Relaxed surfaces of PtAg2H2 (Cmcm)

Miller indices refer to the conventional cell with roughly a = 2.9 Å, b = 29.1 Å, c = 2.9 Å. A slab's termination, or an adsorbate's site, needn't be the most stable one. Unless it was free, the lattice is the bulk crystal's, which may come from another functional.

A (010) slab (4 Ag, 4 H and 2 Pt atoms), relaxed in r2SCAN+rVV10:
10
Lattice="2.8786 0 0 0 2.874 0 0 0 26.5604" pbc="T T F"
H 0.72 0 7.197
H 2.159 1.437 7.193
Pt 2.159 0 8.126
Ag 0.72 1.437 10.219
Ag 2.159 0 12.258
Ag 0.72 1.437 14.303
Ag 2.159 0 16.341
Pt 0.72 1.437 18.434
H 0.72 0 19.368
H 2.159 1.437 19.363
